Relaxed structures from a DFT study of Mn on B's site at the coherent twin boundary on (111) in BAs (F-43m)

They can include metastable forms and reference structures, such as a clean host or a free molecule. Learned potentials proposed many of the starting structures, and made any amorphous part.

A guest at one site (As144B143Mn, charge -1, net moment 5 μB), relaxed in r2SCAN:
288
Lattice="10.1496 -5.8599 0 0 11.7198 0 0 0 33.1905" pbc="T T T"
As 3.383 -0.218 1.966
As 0.008 0.004 2.048
As 6.758 0.004 2.048
As 1.503 3.039 1.966
As 5.263 3.039 1.966
As 3.383 5.85 2.048
As 8.418 -2.922 2.05
As 10.123 0.031 2.05
As 8.498 2.938 2.05
As 6.794 5.891 2.05
As 1.678 8.751 2.05
As 5.088 8.751 2.051
B 6.767 -3.907 2.736
B 10.089 -3.89 2.728
B 5.091 -1.038 2.728
B 8.448 -0.971 2.735
Mn 3.383 1.953 2.749
B 6.828 1.97 2.728
B 1.647 4.928 2.728
B 5.12 4.928 2.728
B 8.469 4.889 2.735
B 0 7.813 2.736
B 3.383 7.801 2.735
B 1.676 10.682 2.728
As 6.766 -3.907 4.815
As 1.696 -0.975 4.814
As 5.07 -0.975 4.814
As 8.453 -0.974 4.813
As 0.003 1.956 4.814
As 6.763 1.956 4.814
As 1.691 4.879 4.814
As 5.076 4.879 4.814
As 8.463 4.886 4.813
As 0 7.813 4.815
As 3.383 7.808 4.813
As 3.383 1.953 5.059
B 8.462 -4.88 5.508
B 6.762 -1.952 5.508
B 10.146 -1.952 5.507
B 8.455 0.98 5.508
B 6.77 3.908 5.507
B 1.691 6.832 5.508
B 5.076 6.832 5.508
B 0.005 9.768 5.508
B 3.383 9.763 5.507
B 1.671 0.964 5.572
B 5.096 0.964 5.571
B 3.383 3.931 5.571
As 3.383 -1.954 7.581
As 6.769 -1.953 7.584
As 1.664 0.961 7.62
As 5.102 0.961 7.62
As 8.459 0.974 7.584
As -0.001 3.907 7.581
As 3.383 3.938 7.62
As 6.767 3.907 7.581
As 10.147 3.907 7.584
As 1.693 6.838 7.584
As 5.073 6.838 7.584
As 8.457 6.834 7.584
B 5.077 -2.929 8.275
B 8.458 -2.932 8.275
B 3.383 -0.003 8.282
B 6.783 -0.01 8.305
B 1.689 2.931 8.282
B 5.077 2.931 8.282
B 8.458 2.928 8.275
B 0.002 5.861 8.275
B 3.383 5.879 8.305
B 6.764 5.861 8.275
B 10.133 5.85 8.305
B 1.69 8.791 8.275
As 5.076 -2.929 10.369
As 8.459 -2.932 10.369
As 3.383 -0.002 10.373
As 6.776 -0.006 10.385
As 1.69 2.931 10.373
As 5.077 2.931 10.373
As 8.457 2.928 10.369
As 0.002 5.86 10.369
As 3.383 5.871 10.385
As 6.765 5.86 10.369
As 10.14 5.854 10.385
As 1.69 8.791 10.369
B 6.769 -1.958 11.073
B 10.149 -1.953 11.068
B 1.689 0.975 11.068
B 5.077 0.975 11.068
B 8.462 0.976 11.073
B 3.383 3.909 11.068
B 6.767 3.907 11.068
B 10.147 3.902 11.073
B 1.689 6.84 11.073
B 5.077 6.84 11.073
B 8.453 6.836 11.073
B 3.383 9.765 11.068
As 8.455 -4.883 13.136
As 3.383 -1.954 13.133
As 6.767 -1.956 13.136
As 1.691 0.976 13.133
As 5.075 0.976 13.133
As 8.461 0.977 13.136
As -0.001 3.907 13.133
As 3.383 3.907 13.133
As 6.767 3.907 13.133
As 1.69 6.838 13.136
As 5.077 6.838 13.136
As -0.001 9.764 13.136
B 6.766 -3.907 13.83
B 1.691 -0.978 13.823
B 5.075 -0.978 13.823
B 8.458 -0.977 13.825
B -0.001 1.953 13.823
B 3.383 1.953 13.823
B 6.767 1.953 13.823
B 1.691 4.883 13.823
B 5.075 4.883 13.823
B 8.458 4.883 13.825
B 0 7.813 13.83
B 3.383 7.813 13.825
As 6.766 -3.907 15.895
As 1.692 -0.977 15.892
As 5.075 -0.977 15.892
As 8.458 -0.977 15.893
As 0 1.953 15.892
As 3.383 1.953 15.891
As 6.766 1.953 15.892
As 1.691 4.883 15.892
As 5.075 4.883 15.892
As 8.458 4.883 15.893
As 0 7.813 15.895
As 3.383 7.813 15.893
B 5.074 -2.93 16.583
B 8.458 -2.93 16.583
B 0 0 16.582
B 3.383 0 16.582
B 6.766 0 16.582
B 1.691 2.93 16.582
B 5.075 2.93 16.582
B 8.458 2.93 16.583
B 0 5.859 16.583
B 3.383 5.859 16.582
B 6.766 5.859 16.583
B 1.692 8.79 16.583
As 5.075 -2.93 18.651
As 8.458 -2.93 18.651
As 0 0 18.65
As 3.383 0 18.65
As 6.766 0 18.65
As 1.692 2.93 18.65
As 5.075 2.93 18.65
As 8.458 2.93 18.651
As 0 5.859 18.651
As 3.383 5.86 18.65
As 6.766 5.859 18.651
As 1.692 8.79 18.651
B 8.458 -4.884 19.34
B 3.383 -1.953 19.34
B 6.766 -1.954 19.34
B 1.691 0.976 19.34
B 5.074 0.976 19.34
B 8.458 0.976 19.34
B 0 3.906 19.34
B 3.383 3.906 19.34
B 6.766 3.906 19.34
B 1.691 6.836 19.34
B 5.074 6.836 19.34
B 0 9.766 19.34
As 8.458 -4.883 21.409
As 3.383 -1.954 21.408
As 6.766 -1.953 21.409
As 1.692 0.977 21.408
As 5.075 0.977 21.408
As 8.458 0.976 21.409
As 0 3.906 21.408
As 3.383 3.906 21.408
As 6.766 3.906 21.408
As 1.692 6.836 21.409
As 5.075 6.836 21.409
As 0 9.766 21.409
B 6.766 -3.907 22.097
B 1.692 -0.977 22.097
B 5.074 -0.977 22.097
B 8.458 -0.977 22.097
B 0 1.954 22.097
B 3.383 1.953 22.098
B 6.766 1.954 22.097
B 1.691 4.882 22.097
B 5.075 4.882 22.097
B 8.458 4.883 22.097
B 0 7.813 22.097
B 3.383 7.813 22.097
As 6.766 -3.907 24.164
As 1.692 -0.977 24.164
As 5.074 -0.977 24.164
As 8.458 -0.977 24.165
As 0 1.954 24.164
As 3.383 1.953 24.166
As 6.766 1.954 24.164
As 1.691 4.882 24.164
As 5.075 4.882 24.164
As 8.458 4.883 24.165
As 0 7.813 24.164
As 3.383 7.813 24.165
B 5.075 -2.93 24.855
B 8.458 -2.93 24.855
B 0.002 0.001 24.852
B 3.383 0 24.856
B 6.765 0.001 24.852
B 1.692 2.929 24.856
B 5.074 2.93 24.856
B 8.458 2.929 24.855
B 0 5.86 24.855
B 3.383 5.858 24.852
B 6.766 5.86 24.855
B 1.691 8.789 24.855
As 8.457 -2.929 26.946
As 0.003 0.002 26.94
As 3.383 0 26.948
As 6.763 0.002 26.94
As 10.148 0 26.946
As 1.692 2.929 26.948
As 5.074 2.93 26.948
As 8.459 2.931 26.946
As 3.383 5.856 26.94
As 6.768 5.86 26.946
As 1.692 8.788 26.946
As 5.074 8.788 26.946
B 6.767 -3.907 27.641
B 1.691 -0.977 27.639
B 5.075 -0.977 27.639
B 8.451 -0.973 27.632
B 0 1.953 27.639
B 3.383 1.953 27.646
B 6.767 1.953 27.639
B 1.692 4.883 27.639
B 5.075 4.883 27.639
B 8.465 4.887 27.632
B 0 7.813 27.641
B 3.383 7.805 27.632
As 6.766 -3.907 29.71
As 5.073 -0.979 29.706
As 8.447 -0.971 29.694
As -0.001 1.956 29.706
As 3.383 1.953 29.716
As 6.767 1.956 29.706
As 1.689 4.882 29.706
As 5.078 4.882 29.706
As 8.469 4.889 29.694
As 0 7.813 29.71
As 3.383 7.8 29.694
As 1.694 10.741 29.706
B 8.461 -4.881 30.396
B 6.763 -1.952 30.396
B 10.13 -1.942 30.371
B 1.69 0.975 30.403
B 5.077 0.975 30.403
B 8.456 0.979 30.396
B 3.383 3.908 30.403
B 6.786 3.918 30.371
B 1.691 6.833 30.396
B 5.076 6.833 30.396
B 3.383 9.743 30.371
B 0.003 9.767 30.396
As 10.126 -1.94 32.43
As 6.79 3.92 32.43
As 3.383 9.739 32.43
As 8.461 -4.879 32.47
As 6.761 -1.953 32.471
As 1.692 0.976 32.477
As 5.075 0.976 32.477
As 8.455 0.981 32.471
As 3.383 3.906 32.477
As 1.689 6.832 32.471
As 5.077 6.832 32.471
As 0.005 9.767 32.47
B 3.383 -0.052 33.118
B 1.647 2.956 33.118
B 5.12 2.956 33.118
B 8.452 -2.925 33.159
B 0.001 0 33.163
B 6.766 0 33.163
B 10.142 0.003 33.159
B 8.465 2.935 33.159
B 3.383 5.859 33.163
B 6.774 5.863 33.159
B 1.693 8.782 33.159
B 5.074 8.782 33.159

A guest at one site (As144B143Mn, charge -1, net moment 5 μB), relaxed in r2SCAN:
288
Lattice="10.1496 -5.8599 0 0 11.7198 0 0 0 33.1905" pbc="T T T"
As 5.063 -2.924 2.028
As 8.455 -2.931 2.04
As 3.384 0.003 2.04
As 6.766 0 2.044
As 1.694 2.929 2.04
As 5.086 2.936 2.028
As 8.46 2.928 2.04
As 0 5.847 2.028
As 3.383 5.86 2.044
As 6.765 5.863 2.04
As 1.689 8.788 2.04
As 0 0 2.05
B 6.747 -3.895 2.706
B 1.693 -0.978 2.738
B 5.072 -0.974 2.731
B 8.457 -0.98 2.731
B 0 1.955 2.738
B 3.402 1.965 2.706
B 6.77 1.955 2.731
B 1.692 4.88 2.731
B 5.077 4.886 2.731
B 8.456 4.882 2.738
B 0 7.791 2.706
B 3.38 7.815 2.731
As 6.743 -3.893 4.765
As 1.691 -0.977 4.811
As 5.071 -0.973 4.805
As 8.456 -0.982 4.805
As 0 1.953 4.811
As 3.406 1.967 4.765
As 6.771 1.954 4.805
As 1.693 4.878 4.805
As 5.078 4.887 4.805
As 8.458 4.883 4.811
As 0 7.786 4.765
As 3.378 7.814 4.805
B 8.414 -4.858 5.454
B 3.382 -1.952 5.499
B 6.759 -1.95 5.492
B 1.736 1.002 5.453
B 5.082 0.982 5.492
B 8.459 0.968 5.492
B 0 3.905 5.499
B 3.391 3.91 5.492
B 6.768 3.907 5.499
B 1.691 6.828 5.492
B 5.068 6.842 5.492
B 0 9.716 5.454
As 8.275 -4.778 7.492
As 1.874 1.082 7.492
As 0 9.555 7.492
As 3.373 -1.948 7.574
As 6.738 -1.922 7.572
As 8.445 0.937 7.572
As 5.115 0.986 7.572
As 0 3.895 7.574
As 3.411 3.937 7.572
As 6.776 3.912 7.574
As 1.704 6.797 7.572
As 5.034 6.846 7.572
B 5.064 -2.924 8.259
B 8.409 -2.887 8.253
Mn 0 0 8.304
B 3.444 0.021 8.253
B 6.766 0 8.26
B 5.086 2.937 8.259
B 8.445 2.867 8.253
B 1.74 2.973 8.253
B 0 5.847 8.259
B 3.383 5.86 8.26
B 6.705 5.881 8.253
B 1.704 8.727 8.253
As 5.072 -2.928 10.357
As 8.452 -2.937 10.358
As 3.379 0.009 10.358
As 6.766 0 10.36
As 1.697 2.923 10.358
As 5.077 2.932 10.357
As 8.467 2.929 10.358
As 0 5.857 10.357
As 3.383 5.86 10.36
As 6.77 5.869 10.358
As 1.682 8.789 10.358
As 0 0 10.614
B 3.38 -1.951 11.049
B 0 3.903 11.049
B 6.769 3.909 11.049
B 8.435 -4.87 11.128
B 6.767 -1.954 11.059
B 1.714 0.99 11.128
B 5.073 0.977 11.059
B 8.459 0.978 11.059
B 3.382 3.905 11.059
B 1.69 6.838 11.059
B 5.076 6.837 11.059
B 0 9.74 11.128
As 3.381 -1.952 13.124
As 6.762 -1.953 13.132
As 5.077 0.98 13.132
As 8.46 0.973 13.132
As 0 3.904 13.124
As 3.387 3.907 13.132
As 6.769 3.908 13.124
As 1.69 6.833 13.132
As 5.073 6.84 13.132
As 8.431 -4.867 13.172
As 1.719 0.993 13.172
As 0 9.735 13.172
B 1.694 -0.978 13.831
B 5.073 -0.974 13.819
B 8.457 -0.979 13.819
B 0 1.957 13.831
B 6.769 1.954 13.819
B 1.692 4.881 13.819
B 5.077 4.885 13.819
B 8.455 4.882 13.831
B 3.38 7.814 13.819
B 6.749 -3.896 13.853
B 3.4 1.963 13.853
B 0 7.794 13.853
As 6.755 -3.9 15.911
As 1.694 -0.978 15.899
As 5.073 -0.975 15.893
As 8.458 -0.978 15.893
As 0 1.957 15.899
As 3.394 1.96 15.911
As 6.768 1.955 15.893
As 1.691 4.882 15.893
As 5.076 4.884 15.893
As 8.455 4.882 15.899
As 0 7.801 15.911
As 3.382 7.815 15.893
B 5.067 -2.926 16.595
B 8.455 -2.929 16.59
B 0 0 16.585
B 3.385 0.002 16.59
B 6.766 0 16.583
B 1.694 2.931 16.59
B 5.082 2.934 16.595
B 8.458 2.928 16.59
B 0 5.852 16.595
B 3.383 5.86 16.583
B 6.764 5.862 16.59
B 1.691 8.788 16.59
As 5.07 -2.927 18.66
As 8.457 -2.929 18.658
As 0 0 18.655
As 3.384 0 18.658
As 6.766 0 18.654
As 1.692 2.931 18.658
As 5.079 2.933 18.661
As 8.457 2.929 18.658
As 0 5.855 18.66
As 3.383 5.86 18.654
As 6.765 5.86 18.658
As 1.692 8.789 18.658
B 8.457 -4.883 19.346
B 6.765 -1.952 19.347
B 1.692 0.977 19.346
B 5.076 0.978 19.347
B 8.458 0.975 19.347
B 3.384 3.908 19.347
B 1.691 6.835 19.347
B 5.073 6.838 19.347
B 0 9.766 19.346
B 3.381 -1.952 19.351
B 0 3.905 19.351
B 6.768 3.908 19.351
As 8.458 -4.883 21.415
As 3.382 -1.952 21.418
As 6.766 -1.952 21.416
As 1.691 0.977 21.415
As 5.075 0.977 21.416
As 8.458 0.976 21.416
As 0 3.906 21.418
As 3.383 3.908 21.416
As 6.767 3.908 21.418
As 1.692 6.836 21.416
As 5.074 6.837 21.416
As 0 9.767 21.415
B 6.766 -3.906 22.105
B 1.691 -0.976 22.106
B 5.074 -0.976 22.106
B 8.458 -0.977 22.106
B 0 1.953 22.106
B 3.383 1.954 22.105
B 6.766 1.954 22.106
B 1.691 4.883 22.106
B 5.075 4.884 22.106
B 8.458 4.884 22.106
B 0 7.813 22.105
B 3.383 7.813 22.106
As 6.766 -3.906 24.172
As 1.691 -0.976 24.173
As 5.075 -0.976 24.173
As 8.458 -0.976 24.173
As 0 1.953 24.173
As 3.383 1.954 24.172
As 6.766 1.954 24.173
As 1.692 4.884 24.173
As 5.075 4.884 24.173
As 8.458 4.884 24.173
As 0 7.813 24.172
As 3.383 7.813 24.173
B 5.075 -2.93 24.864
B 8.458 -2.93 24.864
B 0 0 24.864
B 3.383 0 24.864
B 6.766 0 24.864
B 1.691 2.93 24.864
B 5.074 2.93 24.864
B 8.458 2.93 24.864
B 0 5.86 24.864
B 3.383 5.86 24.864
B 6.766 5.86 24.864
B 1.691 8.79 24.864
As 5.075 -2.93 26.954
As 8.458 -2.93 26.954
As 0 0 26.953
As 3.383 0 26.954
As 6.766 0 26.954
As 1.691 2.93 26.954
As 5.074 2.93 26.954
As 8.458 2.93 26.954
As 0 5.86 26.954
As 3.383 5.86 26.954
As 6.766 5.86 26.954
As 1.691 8.79 26.954
B 6.766 -3.906 27.649
B 1.691 -0.976 27.648
B 5.075 -0.976 27.648
B 8.458 -0.976 27.648
B 0 1.953 27.648
B 3.383 1.954 27.649
B 6.766 1.953 27.648
B 1.692 4.884 27.648
B 5.075 4.884 27.648
B 8.459 4.884 27.648
B 0 7.814 27.649
B 3.383 7.813 27.648
As 6.766 -3.907 29.716
As 1.69 -0.976 29.713
As 5.074 -0.976 29.714
As 8.458 -0.977 29.714
As 0 1.952 29.713
As 3.383 1.953 29.716
As 6.766 1.953 29.714
As 1.691 4.883 29.714
As 5.075 4.884 29.714
As 8.459 4.884 29.713
As 0 7.813 29.716
As 3.383 7.813 29.714
B 8.458 -4.883 30.404
B 3.381 -1.952 30.399
B 6.766 -1.953 30.403
B 1.691 0.977 30.404
B 5.075 0.977 30.403
B 8.458 0.977 30.403
B 0 3.905 30.399
B 3.383 3.907 30.403
B 6.768 3.908 30.399
B 1.692 6.836 30.403
B 5.074 6.837 30.403
B 0 9.767 30.404
As 8.458 -4.884 32.474
As 3.38 -1.951 32.466
As 6.765 -1.953 32.472
As 1.691 0.976 32.474
As 5.075 0.977 32.472
As 8.458 0.975 32.472
As 0 3.903 32.466
As 3.384 3.907 32.472
As 6.769 3.909 32.466
As 1.691 6.835 32.472
As 5.073 6.837 32.472
As 0 9.767 32.474
B 5.068 -2.926 33.153
B 8.458 -2.93 33.16
B 0 0 33.167
B 3.383 0 33.16
B 6.766 0 33.163
B 1.691 2.93 33.16
B 5.082 2.934 33.153
B 8.458 2.93 33.16
B 0 5.852 33.153
B 3.383 5.86 33.163
B 6.766 5.86 33.16
B 1.692 8.79 33.16

A guest at one site (As144B143Mn, charge -1, net moment 5 μB), relaxed in r2SCAN:
288
Lattice="10.1496 -5.8599 0 0 11.7198 0 0 0 33.1905" pbc="T T T"
As 8.457 -2.93 2.045
As 0 0 2.047
As 3.382 0 2.047
As 6.765 0.001 2.042
As 10.148 -0.002 2.042
As 1.691 2.929 2.047
As 5.074 2.93 2.045
As 8.459 2.93 2.042
As 3.383 5.858 2.042
As 6.767 5.861 2.042
As 1.691 8.789 2.045
As 5.072 8.79 2.042
B 6.763 -3.905 2.729
B 1.691 -0.977 2.738
B 5.075 -0.977 2.733
B 8.454 -0.975 2.729
B -0.001 1.953 2.738
B 3.383 1.953 2.738
B 6.769 1.955 2.729
B 1.691 4.884 2.733
B 5.078 4.885 2.729
B 8.457 4.883 2.733
B 0 7.809 2.729
B 3.382 7.809 2.729
As 6.761 -3.904 4.797
As 1.691 -0.977 4.81
As 5.075 -0.977 4.802
As 8.453 -0.975 4.797
As -0.001 1.953 4.81
As 3.383 1.953 4.81
As 6.77 1.956 4.797
As 1.691 4.884 4.802
As 5.079 4.885 4.797
As 8.457 4.883 4.802
As 0 7.808 4.797
As 3.382 7.808 4.797
B 6.765 -1.953 5.494
B 10.14 -1.947 5.483
B 1.691 0.976 5.513
B 5.085 0.981 5.483
B 8.458 0.976 5.49
B 3.392 3.913 5.483
B 6.767 3.907 5.494
B 10.148 3.895 5.483
B 1.691 6.835 5.494
B 5.074 6.836 5.49
B 8.447 6.841 5.483
B 3.384 9.755 5.483
As 10.141 -1.94 7.546
As 5.09 0.976 7.546
As 3.39 3.92 7.546
As 10.141 3.893 7.546
As 8.442 6.836 7.546
As 3.391 9.753 7.546
As 6.768 -1.955 7.569
As 1.691 0.976 7.592
As 8.457 0.976 7.562
As 6.763 3.905 7.569
As 1.691 6.839 7.569
As 5.074 6.836 7.562
B 3.428 -0.026 8.216
B 1.691 2.982 8.216
B 10.104 5.834 8.216
B 8.462 -2.933 8.252
B 6.776 -0.001 8.26
B 10.145 0.009 8.26
B 5.07 2.927 8.252
B 8.452 2.922 8.26
B 3.387 5.869 8.26
B 6.756 5.859 8.26
B 1.691 8.795 8.252
B 5.08 8.782 8.26
As 3.582 -0.115 10.268
As 1.691 3.16 10.268
As 9.95 5.745 10.268
As 1.691 8.801 10.35
As 8.467 -2.935 10.35
As 6.811 -0.005 10.361
As 10.132 0.041 10.361
As 5.065 2.924 10.35
As 8.431 2.895 10.361
As 3.4 5.901 10.361
As 6.722 5.854 10.361
As 5.101 8.754 10.361
B 6.777 -1.959 11.045
B 10.132 -1.891 11.04
Mn 1.691 0.977 11.049
B 5.137 0.96 11.04
B 6.755 3.9 11.045
B 10.104 3.861 11.04
B 3.4 3.969 11.04
B 1.691 6.849 11.045
B 8.395 6.82 11.04
B 3.428 9.721 11.04
B 8.458 0.977 11.056
B 5.074 6.837 11.056
As 8.461 -4.886 13.122
As 6.772 -1.956 13.121
As 3.384 -1.949 13.122
As 5.072 0.974 13.122
As 8.458 0.977 13.128
As 0.004 3.906 13.122
As 3.379 3.906 13.122
As 6.761 3.904 13.121
As 10.149 3.911 13.122
As 1.692 6.843 13.121
As 5.075 6.837 13.129
As 1.691 0.977 13.364
B 6.77 -3.91 13.818
B 5.078 -0.979 13.813
B 8.463 -0.978 13.818
B 6.762 1.95 13.818
B 1.691 4.888 13.813
B 5.07 4.881 13.818
B 8.454 4.881 13.813
B -0.001 7.819 13.818
B 3.384 7.819 13.818
B 10.128 -3.894 13.879
B 3.404 1.966 13.879
B 1.691 10.719 13.879
As 6.766 -3.904 15.894
As 10.123 -3.89 15.929
As 5.076 -0.977 15.888
As 8.456 -0.977 15.894
As 3.41 1.969 15.929
As 6.767 1.956 15.894
As 1.692 4.885 15.888
As 5.077 4.883 15.894
As 8.457 4.883 15.888
As 0.002 7.812 15.894
As 3.382 7.812 15.894
As 1.692 10.712 15.929
B 5.073 -2.93 16.583
B 8.442 -2.92 16.614
B 3.386 -0.001 16.59
B 6.766 0.002 16.583
B 10.149 -0.001 16.583
B 1.691 2.934 16.59
B 5.091 2.939 16.614
B 8.459 2.93 16.583
B 3.384 5.859 16.583
B 6.767 5.862 16.583
B 10.147 5.859 16.59
B 1.691 8.772 16.614
As 5.074 -2.929 18.656
As 8.448 -2.924 18.673
As 3.386 -0.001 18.659
As 6.765 0.001 18.656
As 1.692 2.933 18.659
As 5.085 2.936 18.673
As 8.459 2.931 18.656
As 0 5.859 18.656
As 3.383 5.859 18.656
As 6.767 5.861 18.656
As 10.147 5.859 18.659
As 1.692 8.778 18.673
B 1.691 0.977 19.346
B 8.458 0.977 19.346
B 5.075 6.837 19.346
B 8.456 -4.882 19.351
B 10.147 -1.952 19.351
B 6.76 -1.949 19.357
B 5.076 0.978 19.351
B 3.385 3.908 19.351
B 6.773 3.911 19.357
B 1.691 6.83 19.357
B 0 9.765 19.351
B 3.383 9.765 19.351
As 8.457 -4.883 21.42
As 3.384 -1.953 21.42
As 6.762 -1.951 21.423
As 1.691 0.977 21.416
As 5.075 0.977 21.42
As 8.458 0.977 21.417
As 0 3.908 21.42
As 3.383 3.908 21.42
As 6.77 3.909 21.423
As 1.691 6.832 21.423
As 5.075 6.837 21.417
As -0.001 9.766 21.42
B 6.765 -3.906 22.109
B 1.691 -0.976 22.108
B 5.073 -0.975 22.113
B 8.457 -0.976 22.109
B 0 1.954 22.108
B 3.383 1.954 22.108
B 6.767 1.954 22.109
B 1.691 4.882 22.113
B 5.075 4.884 22.109
B 8.459 4.885 22.113
B 0 7.812 22.109
B 3.383 7.812 22.109
As 6.766 -3.906 24.177
As 1.691 -0.976 24.176
As 5.074 -0.976 24.179
As 8.458 -0.976 24.177
As 0 1.954 24.176
As 3.383 1.954 24.176
As 6.767 1.954 24.177
As 1.691 4.883 24.179
As 5.075 4.884 24.177
As 8.459 4.884 24.179
As 0 7.813 24.177
As 3.383 7.813 24.177
B 5.074 -2.93 24.869
B 8.458 -2.93 24.867
B 0 0.001 24.869
B 3.382 0.001 24.869
B 6.766 0 24.869
B 1.691 2.93 24.869
B 5.074 2.93 24.867
B 8.458 2.93 24.869
B -0.001 5.86 24.869
B 3.383 5.86 24.869
B 6.766 5.86 24.869
B 1.691 8.79 24.867
As 5.074 -2.93 26.959
As 8.458 -2.93 26.958
As 0 0 26.959
As 3.382 0 26.959
As 6.766 0 26.959
As 1.691 2.93 26.959
As 5.074 2.93 26.958
As 8.457 2.93 26.959
As -0.001 5.86 26.959
As 3.383 5.86 26.959
As 6.766 5.86 26.959
As 1.691 8.79 26.958
B 6.766 -3.906 27.654
B 1.691 -0.976 27.654
B 5.074 -0.976 27.654
B 8.458 -0.977 27.654
B 0 1.953 27.654
B 3.383 1.953 27.654
B 6.766 1.954 27.654
B 1.691 4.883 27.654
B 5.074 4.883 27.654
B 8.458 4.884 27.654
B 0 7.814 27.654
B 3.383 7.814 27.654
As 6.766 -3.907 29.719
As 1.691 -0.977 29.719
As 5.074 -0.977 29.719
As 8.457 -0.977 29.719
As -0.001 1.953 29.719
As 3.382 1.953 29.719
As 6.765 1.953 29.719
As 1.691 4.883 29.719
As 5.074 4.883 29.719
As 8.457 4.883 29.719
As -0.001 7.813 29.719
As 3.382 7.813 29.719
B 8.458 -4.883 30.408
B 3.382 -1.953 30.408
B 6.766 -1.953 30.408
B 1.691 0.977 30.408
B 5.074 0.977 30.408
B 8.457 0.977 30.407
B 0 3.906 30.408
B 3.383 3.906 30.408
B 6.766 3.907 30.408
B 1.691 6.837 30.408
B 5.074 6.837 30.407
B 0 9.767 30.408
As 8.458 -4.883 32.477
As 3.382 -1.953 32.477
As 6.766 -1.954 32.476
As 1.691 0.976 32.478
As 5.073 0.977 32.477
As 8.457 0.976 32.476
As -0.001 3.906 32.477
As 3.382 3.906 32.477
As 6.766 3.906 32.476
As 1.691 6.836 32.476
As 5.074 6.836 32.476
As 0 9.767 32.477
B 5.073 -2.93 33.164
B 8.458 -2.93 33.166
B 0 0 33.167
B 3.382 0 33.167
B 6.765 0 33.164
B 1.691 2.929 33.167
B 5.074 2.93 33.166
B 8.458 2.93 33.164
B -0.001 5.859 33.164
B 3.383 5.859 33.164
B 6.767 5.86 33.164
B 1.691 8.79 33.166
